Relaxed structures from a DFT study of one Ta atom on free-standing monolayer 1H-MoS2 with two neighbouring S vacancies in the upper face

They can include metastable forms and reference structures, such as a clean host or a free molecule. Learned potentials proposed many of the starting structures, and made any amorphous part.

A slab (Mo27S52Ta, net moment 3 μB), relaxed in r2SCAN+rVV10:
80
Lattice="14.2758 8.2421 0 -14.2758 8.2421 0 0 0 17" pbc="T T F"
S 0.841 15.077 6.723
S -0.803 1.499 6.785
S -10.231 6.839 6.941
S 11.795 6.829 6.894
S 2.373 1.48 6.954
S 0.807 4.147 7.037
S -2.4 4.216 6.968
S 10.271 9.623 6.977
S 2.433 12.326 6.979
S 5.6 12.335 7.045
S -0.815 12.366 7.02
S -5.549 4.141 7.06
S -7.124 6.906 7.09
S -3.973 6.933 7.099
S -0.793 6.925 7.087
S 2.387 6.863 7.131
S 8.719 6.876 7.119
S 0.787 9.627 7.095
S 3.977 9.587 7.104
S 7.139 9.593 7.094
S -8.749 9.665 7.13
S -2.383 9.662 7.124
S -3.98 12.379 7.124
S 3.972 4.108 7.161
S 7.126 4.137 7.171
S 5.554 6.848 7.161
S -5.566 9.661 7.151
Mo 13.555 7.838 8.18
Mo -11.942 7.795 8.347
Mo -2.363 2.339 8.415
Mo 0.697 2.21 8.473
Mo 3.974 13.27 8.539
Mo 0.83 13.361 8.457
Mo -0.804 5.043 8.581
Mo -7.132 5.05 8.62
Mo -3.958 5.062 8.605
Mo -8.758 7.795 8.614
Mo 10.389 7.83 8.576
Mo 5.566 10.533 8.641
Mo 8.747 10.543 8.607
Mo -0.772 10.59 8.649
Mo 2.382 10.553 8.618
Mo -2.327 13.35 8.586
Mo 3.89 2.248 8.673
Mo 2.358 5.011 8.672
Mo 5.541 5.03 8.734
Mo 8.742 5.065 8.697
Mo -5.559 7.81 8.676
Mo -2.376 7.819 8.664
Mo 0.791 7.801 8.663
Mo 3.962 7.783 8.694
Mo 7.157 7.795 8.688
Mo -7.16 10.548 8.717
Mo -3.955 10.571 8.695
S -10.474 6.871 10.048
S 0.705 3.99 10.112
S -2.346 4.057 10.098
S 10.453 9.665 10.089
S -0.697 12.539 10.147
S 2.358 12.465 10.097
S -2.053 15.297 10.064
S -5.532 4.131 10.166
S 3.905 4.072 10.249
S -0.796 6.848 10.191
S -7.181 6.873 10.191
S -3.958 6.867 10.205
S 2.353 6.854 10.233
S 8.824 6.933 10.202
S -12.301 9.361 10.196
S -8.792 9.58 10.224
S -2.344 9.663 10.227
S 0.807 9.659 10.2
S 3.96 9.655 10.207
S 7.177 9.651 10.206
S -3.885 12.445 10.21
S 5.536 12.393 10.154
Ta 0.578 15.489 10.205
S 7.153 4.139 10.277
S 5.559 6.889 10.261
S -5.548 9.633 10.252

A slab (Mo27S52Ta, net moment 3 μB), relaxed in r2SCAN+rVV10:
80
Lattice="14.2758 8.2421 0 -14.2758 8.2421 0 0 0 17" pbc="T T F"
Ta 13.258 7.658 6.418
S 11.351 6.552 6.778
S -0.778 1.633 7.093
S 1.021 14.996 7.094
S 10.225 9.666 7.233
S -0.793 12.265 7.234
S 2.435 1.406 7.311
S -2.438 4.224 7.277
S 0.849 4.22 7.313
S -10.198 6.868 7.312
S 2.438 12.262 7.277
S -5.58 4.149 7.391
S 8.586 6.841 7.364
S -7.124 6.881 7.447
S -3.996 6.903 7.429
S -0.8 6.906 7.394
S 2.397 6.875 7.448
S -2.413 9.591 7.403
S 0.803 9.578 7.391
S 3.98 9.573 7.428
S 7.099 9.599 7.402
S -4.059 12.257 7.365
S 5.58 12.339 7.393
S 3.971 4.106 7.478
S 7.091 4.094 7.47
S 5.518 6.837 7.472
S -8.735 9.629 7.478
S -5.597 9.603 7.473
Mo -2.381 2.338 8.701
Mo 10.319 7.815 8.733
Mo 13.957 8.06 8.71
Mo -2.349 13.271 8.734
Mo 0.833 13.254 8.701
Mo 0.734 2.344 8.774
Mo -11.88 7.706 8.774
Mo -3.969 5.042 8.935
Mo -0.805 5.027 8.882
Mo -0.793 10.532 8.902
Mo 2.381 10.527 8.936
Mo 8.725 10.532 8.901
Mo 3.951 13.274 8.882
Mo 3.91 2.258 9.001
Mo -7.143 5.034 8.975
Mo 2.366 5.038 8.991
Mo 5.536 5.022 9.045
Mo 8.723 5.037 8.953
Mo -8.73 7.773 8.99
Mo -5.559 7.78 9.023
Mo -2.387 7.785 8.974
Mo 0.787 7.782 8.975
Mo 3.958 7.781 9.023
Mo 7.124 7.785 8.981
Mo -7.159 10.526 9.045
Mo -3.973 10.52 8.982
Mo 5.549 10.526 8.973
S 12.21 7.05 10.032
S 10.45 9.587 10.328
S -0.749 12.499 10.329
S 2.085 1.204 10.396
S -2.338 4.011 10.406
S 8.85 6.928 10.431
S -3.852 12.443 10.432
S 2.304 12.455 10.406
S 0.712 4.039 10.453
S -5.534 4.09 10.498
S -10.422 6.84 10.452
S -3.947 6.837 10.543
S -0.804 6.823 10.499
S -2.349 9.641 10.516
S 0.776 9.647 10.499
S 3.948 9.649 10.543
S 7.175 9.631 10.515
S 5.507 12.377 10.499
S 3.91 4.082 10.577
S 7.17 4.14 10.577
S -7.158 6.845 10.563
S 2.349 6.864 10.563
S 5.563 6.877 10.582
S -8.787 9.588 10.577
S -5.539 9.621 10.582

A slab (Mo27S52Ta, net moment 3 μB), relaxed in r2SCAN+rVV10:
80
Lattice="14.2758 8.2421 0 -14.2758 8.2421 0 0 0 17" pbc="T T F"
S 11.472 7.207 5.799
Ta -1.604 14.721 7.47
S 0.793 15.079 7.776
S -0.838 1.332 7.87
S 2.395 1.387 7.911
S -2.395 4.105 7.947
S 0.812 4.103 7.938
S -10.287 6.887 7.929
S 2.384 12.329 7.925
S -0.809 12.39 7.933
S -5.534 4.104 8.009
S 3.987 4.101 8.038
S 2.405 6.846 8.017
S 5.59 6.845 8.049
S -7.121 6.876 8.02
S -3.964 6.872 8.027
S -0.791 6.868 7.998
S -8.714 9.63 8.038
S -2.393 9.618 8.039
S 0.795 9.599 8.006
S 3.986 9.589 8.011
S 7.168 9.59 8.02
S 10.338 9.579 7.968
S 5.583 12.344 7.985
S 8.806 6.856 8.05
S -5.54 9.634 8.064
S -7.114 12.365 8.074
S -3.937 12.405 8.084
Mo 0.731 2.226 9.423
Mo -11.976 7.75 9.398
Mo 0.832 13.32 9.432
Mo -2.33 2.256 9.459
Mo -0.785 4.991 9.509
Mo 10.449 7.785 9.544
Mo 2.384 10.535 9.54
Mo 3.952 13.287 9.487
Mo -0.664 16.099 9.465
Mo -7.128 5.029 9.558
Mo -3.946 5.017 9.557
Mo 2.375 4.998 9.559
Mo 5.558 5.02 9.612
Mo -8.742 7.781 9.555
Mo -5.545 7.779 9.595
Mo -2.367 7.776 9.577
Mo 0.805 7.766 9.557
Mo 3.982 7.769 9.582
Mo 7.187 7.778 9.595
Mo -10.347 10.496 9.569
Mo -7.139 10.527 9.62
Mo -3.947 10.544 9.625
Mo -0.779 10.541 9.559
Mo 5.569 10.522 9.561
Mo 8.764 10.512 9.564
Mo -5.515 13.291 9.626
Mo -2.322 13.283 9.661
S 0.742 3.993 11.049
S -10.442 6.868 11.029
S -12.109 9.465 11.023
S 2.361 12.443 11.044
S -2.32 4.033 11.064
S -5.532 4.106 11.115
S 3.931 4.077 11.139
S -3.944 6.841 11.133
S -0.775 6.814 11.097
S 2.377 6.835 11.121
S -7.162 6.853 11.125
S 8.835 6.915 11.133
S -8.768 9.586 11.141
S -2.334 9.618 11.142
S 0.804 9.612 11.105
S 3.968 9.626 11.116
S 7.17 9.62 11.128
S 10.433 9.596 11.083
S -0.66 12.429 11.105
S 5.526 12.378 11.084
S -2.151 15.228 11.079
S 5.576 6.869 11.15
S -5.544 9.602 11.168
S -7.129 12.365 11.174
S -3.945 12.381 11.201

A slab (Mo27S52Ta, net moment 1 μB), relaxed in r2SCAN+rVV10:
80
Lattice="14.2758 8.2421 0 -14.2758 8.2421 0 0 0 17" pbc="T T F"
Ta 0.803 0.464 6.278
S -0.961 1.459 7.283
S 2.555 1.476 7.258
S 0.786 14.921 7.279
S 0.805 4.217 7.414
S -10.219 6.829 7.413
S 11.83 6.829 7.372
S -2.45 4.176 7.476
S -0.81 6.913 7.55
S 10.24 9.643 7.49
S -0.805 12.287 7.489
S 2.392 12.272 7.475
S 5.583 12.325 7.55
S -5.57 4.127 7.574
S 7.147 4.126 7.61
S 4.006 4.158 7.565
S -7.115 6.871 7.578
S -3.984 6.891 7.59
S 2.394 6.885 7.578
S 5.561 6.867 7.613
S 8.705 6.863 7.572
S -8.672 9.631 7.564
S -5.548 9.623 7.613
S -2.395 9.614 7.589
S 0.79 9.595 7.574
S 3.977 9.586 7.59
S 7.129 9.602 7.59
S -3.98 12.347 7.572
Mo -0.817 16.009 8.746
Mo 0.706 2.335 8.826
Mo -11.899 7.686 8.824
Mo -2.376 2.303 8.947
Mo 0.805 13.274 8.946
Mo -0.807 5.027 9.028
Mo 10.359 7.804 9.043
Mo -2.338 13.309 9.043
Mo 3.95 13.271 9.028
Mo 3.965 2.288 9.067
Mo -7.147 5.037 9.129
Mo -3.975 5.039 9.116
Mo 2.362 5.02 9.086
Mo 8.746 5.048 9.146
Mo -8.746 7.776 9.085
Mo -2.386 7.787 9.142
Mo 0.789 7.775 9.129
Mo -0.79 10.53 9.12
Mo 2.377 10.52 9.115
Mo 5.552 10.523 9.142
Mo 8.726 10.534 9.12
Mo 5.555 5.036 9.161
Mo -5.558 7.788 9.161
Mo 3.967 7.775 9.161
Mo 7.153 7.785 9.157
Mo -7.136 10.533 9.161
Mo -3.956 10.543 9.157
S 2.147 1.238 10.378
S 0.716 3.987 10.546
S -10.464 6.868 10.545
S -2.16 15.235 10.523
S -2.326 4.041 10.595
S 10.433 9.617 10.6
S 2.336 12.448 10.594
S -0.73 12.468 10.599
S -5.551 4.119 10.684
S 3.917 4.075 10.666
S 7.154 4.129 10.715
S -0.796 6.813 10.655
S 2.358 6.822 10.684
S -7.187 6.872 10.684
S -3.962 6.851 10.703
S 5.561 6.866 10.722
S 8.81 6.903 10.669
S -8.787 9.595 10.666
S -5.549 9.624 10.722
S -2.362 9.628 10.704
S 0.792 9.616 10.684
S 3.953 9.626 10.703
S 7.158 9.624 10.704
S -3.892 12.418 10.669
S 5.502 12.387 10.655

A slab (Mo27S52Ta, net moment 3 μB), relaxed in r2SCAN+rVV10:
80
Lattice="14.2758 8.2421 0 -14.2758 8.2421 0 0 0 17" pbc="T T F"
S 1.072 14.921 6.665
S 11.632 6.715 6.786
S -0.835 12.199 6.946
S 0.815 4.288 6.988
S -11.816 9.635 7.004
S 2.473 12.234 6.985
S -2.421 4.183 7.079
S -10.254 6.867 7.083
S -0.819 6.899 7.125
S 2.435 6.906 7.136
S -2.442 9.565 7.13
S 0.812 9.565 7.094
S 10.277 9.641 7.11
S -4.06 12.265 7.116
S -5.572 4.115 7.196
S 4.01 4.103 7.188
S 5.589 6.843 7.218
S -7.162 6.865 7.202
S -4.022 6.874 7.179
S 8.703 6.867 7.201
S -8.743 9.633 7.215
S -5.616 9.587 7.212
S 4.03 9.572 7.153
S 7.152 9.593 7.204
S -7.151 12.34 7.224
S 5.588 12.332 7.153
S -0.78 1.321 7.31
Ta -0.734 15.461 8.037
Mo 0.79 13.168 8.381
Mo 0.936 2.458 8.478
Mo -11.986 7.769 8.481
Mo -2.387 13.182 8.544
Mo -2.439 2.368 8.628
Mo -0.801 5.047 8.635
Mo 10.382 7.805 8.649
Mo -0.799 10.486 8.623
Mo 2.4 10.494 8.645
Mo 3.935 13.258 8.625
Mo 3.897 2.262 8.731
Mo -7.16 5.03 8.746
Mo -3.974 5.047 8.719
Mo 2.398 5.077 8.667
Mo -8.775 7.782 8.732
Mo -2.405 7.776 8.709
Mo 0.804 7.777 8.675
Mo 3.991 7.782 8.741
Mo -3.992 10.496 8.724
Mo 5.562 10.521 8.738
Mo 8.739 10.518 8.744
Mo -5.534 13.26 8.741
Mo 5.559 5.021 8.781
Mo -5.588 7.77 8.769
Mo 7.161 7.776 8.777
Mo -7.167 10.519 8.792
Mo -0.535 0.785 9.694
S -10.512 6.86 10.148
S -0.736 12.403 10.084
S 2.281 12.409 10.107
S -2.084 15.11 10.069
S -2.335 4.107 10.24
S 0.793 4.115 10.162
S -0.788 6.852 10.224
S -2.355 9.615 10.248
S 0.792 9.616 10.207
S -3.894 12.361 10.237
S 1.906 1.133 10.263
S -5.551 4.118 10.291
S 3.906 4.101 10.279
S -7.204 6.856 10.312
S -3.967 6.858 10.297
S 2.372 6.871 10.26
S 5.563 6.865 10.328
S 8.839 6.88 10.27
S -8.816 9.592 10.313
S -5.559 9.601 10.324
S 3.949 9.631 10.275
S 7.157 9.62 10.318
S 10.425 9.598 10.262
S -7.117 12.364 10.335
S 5.483 12.378 10.26

A slab (Mo27S52Ta, net moment 3 μB), relaxed in r2SCAN+rVV10:
80
Lattice="14.2758 8.2421 0 -14.2758 8.2421 0 0 0 17" pbc="T T F"
S 1.241 14.736 6.407
S -0.967 1.869 6.621
S 0.791 4.419 6.831
S -10.056 6.792 6.858
S -11.97 9.568 6.923
S 2.571 12.19 6.906
S 3.987 4.139 7.027
S -2.484 4.324 7.019
S -5.517 4.132 7.149
S -7.068 6.889 7.124
S 5.598 6.863 7.148
S -0.833 7.034 7.082
S 2.406 6.956 7.082
S 4.055 9.574 7.099
S 10.293 9.583 7.137
S -8.712 9.65 7.05
S 0.774 9.667 7.101
S 5.694 12.298 7.064
S -0.896 12.377 7.102
S 7.147 4.143 7.179
S 8.801 6.88 7.244
S -3.978 6.964 7.163
S 7.2 9.585 7.16
S -5.564 9.659 7.182
S -2.399 9.7 7.186
S -3.996 12.404 7.221
Ta 0.042 16.416 7.471
S -2.064 15.225 7.652
Mo 0.646 2.587 8.256
Mo -11.782 7.484 8.266
Mo 0.955 13.226 8.36
Mo 3.879 2.269 8.484
Mo -2.37 2.482 8.472
Mo -0.803 5.154 8.55
Mo 4.054 13.242 8.512
Mo 2.357 5.063 8.554
Mo -8.739 7.79 8.594
Mo 0.796 7.843 8.647
Mo 2.437 10.509 8.604
Mo -7.106 5.048 8.675
Mo 5.513 5.023 8.685
Mo -3.961 5.118 8.696
Mo -5.562 7.824 8.727
Mo 3.993 7.785 8.676
Mo 7.153 7.778 8.742
Mo -2.384 7.865 8.717
Mo -7.195 10.54 8.706
Mo 5.606 10.518 8.677
Mo 8.763 10.549 8.712
Mo -0.768 10.61 8.691
Mo 8.698 5.04 8.787
Mo 10.324 7.847 8.849
Mo -3.999 10.568 8.764
Mo -2.488 13.242 8.869
Mo -0.405 15.037 9.556
S 0.906 0.574 9.682
S 2.424 12.422 10.046
S 3.832 4.016 10.125
S 0.735 4.08 10.054
S -10.418 6.843 10.07
S -8.919 9.606 10.143
S -2.285 4.169 10.156
S 2.368 6.846 10.178
S -7.199 6.895 10.222
S -0.769 6.903 10.202
S 3.985 9.626 10.218
S 0.84 9.668 10.209
S 10.495 9.765 10.22
S 5.552 12.382 10.187
S -0.619 12.592 10.22
S 7.047 4.107 10.284
S -5.532 4.157 10.256
S 5.522 6.845 10.261
S -3.959 6.922 10.281
S 8.69 6.896 10.341
S -5.622 9.631 10.293
S 7.17 9.633 10.274
S -2.34 9.691 10.283
S -4.059 12.319 10.387
S 11.711 6.784 10.593

A slab (Mo27S52Ta, net moment 3 μB), relaxed in r2SCAN+rVV10:
80
Lattice="14.2758 8.2421 0 -14.2758 8.2421 0 0 0 17" pbc="T T F"
S -0.814 1.466 6.715
S -2.528 15.011 6.848
S 0.921 14.993 6.768
S -2.403 4.142 7.044
S 0.789 4.189 6.986
S -10.277 6.853 7.049
S -11.84 9.565 6.991
S 10.286 9.609 7.046
S -0.799 12.295 7.007
S 2.41 12.279 7.008
S -5.561 4.107 7.125
S 3.978 4.065 7.144
S 8.688 6.831 7.119
S -3.991 6.865 7.145
S -0.812 6.895 7.092
S 2.393 6.853 7.12
S -2.407 9.6 7.13
S 0.794 9.585 7.1
S 3.988 9.567 7.126
S 7.145 9.581 7.137
S -3.978 12.324 7.128
S 5.579 12.325 7.112
S 5.553 6.821 7.163
S -7.145 6.862 7.157
S -8.741 9.61 7.175
S -5.576 9.602 7.183
S -7.147 12.326 7.179
Ta -0.755 16.018 8.112
Mo 0.755 2.236 8.402
Mo -2.298 2.231 8.509
Mo -11.99 7.702 8.486
Mo 0.821 13.268 8.461
Mo -0.806 5.024 8.592
Mo 2.361 4.995 8.642
Mo 10.347 7.782 8.579
Mo -0.786 10.525 8.645
Mo 2.382 10.51 8.645
Mo -2.312 13.298 8.573
Mo 3.942 13.258 8.605
Mo -7.144 5.014 8.691
Mo -3.96 5.005 8.665
Mo 5.539 4.995 8.728
Mo -8.765 7.762 8.693
Mo -5.565 7.764 8.725
Mo -2.385 7.773 8.685
Mo 0.789 7.764 8.662
Mo 3.964 7.753 8.7
Mo 7.148 7.757 8.703
Mo -10.388 10.474 8.686
Mo -7.159 10.509 8.747
Mo -3.962 10.524 8.711
Mo 5.558 10.504 8.686
Mo 8.752 10.511 8.665
Mo -5.536 13.266 8.7
S -2.314 4.011 10.145
S 0.725 3.981 10.089
S -10.469 6.84 10.146
S 12.179 7.057 10.064
S 2.322 12.417 10.131
S -0.71 12.455 10.115
Mo -0.467 0.85 10.205
S -5.535 4.089 10.232
S 3.895 4.064 10.242
S -3.952 6.824 10.249
S -0.791 6.819 10.203
S 2.353 6.815 10.225
S 8.807 6.882 10.214
S -12.28 9.376 10.198
S -2.352 9.618 10.24
S 0.794 9.609 10.209
S 3.953 9.607 10.235
S 7.169 9.602 10.242
S 10.455 9.585 10.152
S -3.873 12.412 10.209
S 5.509 12.357 10.214
S -7.179 6.84 10.261
S 5.552 6.845 10.267
S -8.805 9.577 10.265
S -5.546 9.601 10.285
S -7.126 12.355 10.284

A slab (Mo27S52Ta, net moment 5 μB), relaxed in r2SCAN+rVV10:
80
Lattice="14.2758 8.2421 0 -14.2758 8.2421 0 0 0 17" pbc="T T F"
S 0.874 15.044 6.716
S -0.821 1.542 6.768
S 11.745 6.787 6.847
S 2.374 1.445 6.991
S -2.427 4.188 7.008
S 0.808 4.155 7.049
S -10.243 6.829 6.986
S 10.258 9.643 7.006
S -0.8 12.343 7.046
S 2.396 12.331 7.044
S -5.568 4.135 7.1
S -7.134 6.886 7.119
S -3.986 6.91 7.126
S -0.803 6.909 7.112
S 8.693 6.875 7.127
S -2.396 9.637 7.137
S 0.786 9.613 7.125
S 3.96 9.593 7.145
S 7.121 9.597 7.13
S -8.756 9.653 7.144
S -4.006 12.348 7.118
S 5.576 12.331 7.092
S 3.963 4.107 7.175
S 7.112 4.13 7.179
S 2.38 6.864 7.157
S 5.538 6.852 7.182
S -5.582 9.638 7.163
Ta 13.504 7.819 8.111
Mo -11.951 7.775 8.402
Mo 0.685 2.248 8.486
Mo -2.364 2.316 8.461
Mo 0.794 13.377 8.509
Mo -3.973 5.048 8.645
Mo -0.812 5.025 8.605
Mo -8.758 7.787 8.641
Mo 10.37 7.831 8.572
Mo 8.732 10.539 8.645
Mo -2.352 13.31 8.578
Mo 3.959 13.272 8.592
Mo 3.887 2.248 8.686
Mo -7.147 5.041 8.662
Mo 2.349 5.01 8.693
Mo 5.532 5.027 8.746
Mo 8.732 5.055 8.7
Mo -5.569 7.796 8.7
Mo -2.389 7.801 8.686
Mo 0.781 7.788 8.691
Mo 3.952 7.781 8.725
Mo 7.143 7.788 8.711
Mo -7.17 10.539 8.727
Mo 5.55 10.53 8.685
Mo -3.973 10.552 8.703
Mo -0.787 10.564 8.665
Mo 2.364 10.55 8.664
S -2.351 4.042 10.131
S 0.699 3.995 10.146
S -10.454 6.877 10.089
S 10.442 9.639 10.115
S 2.327 12.473 10.145
S -2.065 15.258 10.063
S 1.991 1.16 10.198
S -5.546 4.123 10.208
S -0.81 6.832 10.214
S -7.187 6.87 10.225
S -3.969 6.859 10.235
S 8.823 6.922 10.209
S -8.798 9.582 10.242
S -2.365 9.647 10.242
S 0.784 9.645 10.232
S 3.944 9.648 10.249
S 7.164 9.636 10.24
S -3.902 12.426 10.214
S 5.521 12.387 10.203
S -0.737 12.502 10.152
Mo 0.511 15.654 10.203
S 3.902 4.067 10.265
S 7.147 4.133 10.284
S 2.344 6.845 10.261
S 5.552 6.878 10.284
S -5.561 9.625 10.267

A slab (Mo27S52Ta, net moment 3 μB), relaxed in r2SCAN+rVV10:
80
Lattice="14.2758 8.2421 0 -14.2758 8.2421 0 0 0 17" pbc="T T F"
S 0.863 15.044 6.715
S -0.831 1.542 6.768
S 11.736 6.787 6.847
S 2.363 1.446 6.992
S -2.437 4.187 7.009
S 0.798 4.157 7.049
S -10.254 6.83 6.986
S 10.248 9.643 7.006
S -0.811 12.343 7.046
S 2.385 12.33 7.044
S -5.578 4.135 7.1
S -7.144 6.887 7.12
S -3.996 6.91 7.127
S -0.813 6.909 7.112
S 8.684 6.875 7.128
S -2.406 9.637 7.137
S 0.776 9.613 7.125
S 3.95 9.594 7.145
S 7.11 9.597 7.13
S -8.767 9.653 7.145
S -4.016 12.349 7.119
S 5.566 12.332 7.092
S 3.953 4.107 7.175
S 7.102 4.13 7.179
S 2.37 6.864 7.157
S 5.528 6.852 7.183
S -5.593 9.639 7.164
Ta 13.494 7.82 8.111
Mo -11.962 7.776 8.402
Mo 0.675 2.249 8.486
Mo -2.374 2.315 8.461
Mo 0.783 13.376 8.509
Mo -3.983 5.048 8.646
Mo -0.822 5.025 8.605
Mo -8.769 7.788 8.642
Mo 10.36 7.832 8.573
Mo 8.722 10.539 8.645
Mo -2.362 13.31 8.579
Mo 3.948 13.272 8.592
Mo 3.877 2.248 8.687
Mo -7.157 5.042 8.662
Mo 2.339 5.011 8.693
Mo 5.522 5.027 8.747
Mo 8.721 5.055 8.7
Mo -5.58 7.796 8.7
Mo -2.4 7.802 8.686
Mo 0.771 7.788 8.691
Mo 3.941 7.781 8.725
Mo 7.133 7.789 8.711
Mo -7.18 10.54 8.728
Mo 5.54 10.53 8.685
Mo -3.984 10.552 8.703
Mo -0.797 10.564 8.665
Mo 2.354 10.55 8.664
S -2.361 4.041 10.131
S 0.689 3.996 10.146
S -10.465 6.877 10.089
S 10.432 9.639 10.115
S 2.316 12.473 10.145
S -2.075 15.259 10.063
S 1.98 1.16 10.198
S -5.557 4.123 10.208
S -0.82 6.832 10.215
S -7.198 6.87 10.225
S -3.979 6.859 10.236
S 8.813 6.923 10.209
S -8.809 9.582 10.243
S -2.375 9.648 10.242
S 0.774 9.645 10.232
S 3.934 9.648 10.249
S 7.153 9.636 10.24
S -3.912 12.426 10.214
S 5.51 12.387 10.203
S -0.747 12.502 10.152
Mo 0.502 15.653 10.204
S 3.892 4.068 10.266
S 7.137 4.134 10.285
S 2.334 6.846 10.261
S 5.542 6.879 10.285
S -5.572 9.626 10.267
